Relaxed crystal structures

BiInS (C2/m), relaxed in vdW-DF3-opt2:
{"group": "C2/m", "cell": {"a": 12.604, "b": 4.115, "c": 7.687, "beta": 117.88}, "sites": [["Bi", "4i", 0.1498, 0, 0.4438], ["In", "4i", 0.1642, 0, 0.0806], ["S", "4i", 0.389, 0, 0.1499]]}

Bi2TeS2 (R3m), relaxed in vdW-DF3-opt2:
{"group": "R3m", "cell": {"a": 4.148, "c": 28.698}, "sites": [["Bi", "3a", 0, 0, 0], ["Bi", "3a", 0, 0, 0.2077], ["Te", "3a", 0, 0, 0.3974], ["S", "3a", 0, 0, 0.6023], ["S", "3a", 0, 0, 0.8252]]}

Bi2Te2S (R-3m), relaxed in vdW-DF3-opt2:
{"group": "R-3m", "cell": {"a": 4.269, "c": 30.005}, "sites": [["Bi", "6c", 0, 0, 0.391], ["Te", "6c", 0, 0, 0.2157], ["S", "3a", 0, 0, 0]]}

Bi4As2S3 (P-3m1), relaxed in vdW-DF3-opt2:
{"group": "P-3m1", "cell": {"a": 4.13, "c": 16.079}, "sites": [["Bi", "2c", 0, 0, 0.3384], ["Bi", "2d", "1/3", "2/3", 0.1135], ["As", "2d", "1/3", "2/3", 0.7858], ["S", "1a", 0, 0, 0], ["S", "2d", "1/3", "2/3", 0.4243]]}

Bi2AsS2 (C2/m), relaxed in vdW-DF3-opt2:
{"group": "C2/m", "cell": {"a": 10.829, "b": 4.078, "c": 12.632, "beta": 113.18}, "sites": [["Bi", "4i", 0.0854, 0, 0.3971], ["Bi", "4i", 0.2717, 0, 0.8313], ["As", "4i", 0.116, 0, 0.0075], ["S", "4i", 0.3326, 0, 0.4189], ["S", "4i", 0.4781, 0, 0.766]]}

Bi2GeS4 (R-3m), relaxed in vdW-DF3-opt2:
{"group": "R-3m", "cell": {"a": 3.974, "c": 37.16}, "sites": [["Bi", "6c", 0, 0, 0.425], ["Ge", "3a", 0, 0, 0], ["S", "6c", 0, 0, 0.1315], ["S", "6c", 0, 0, 0.293]]}
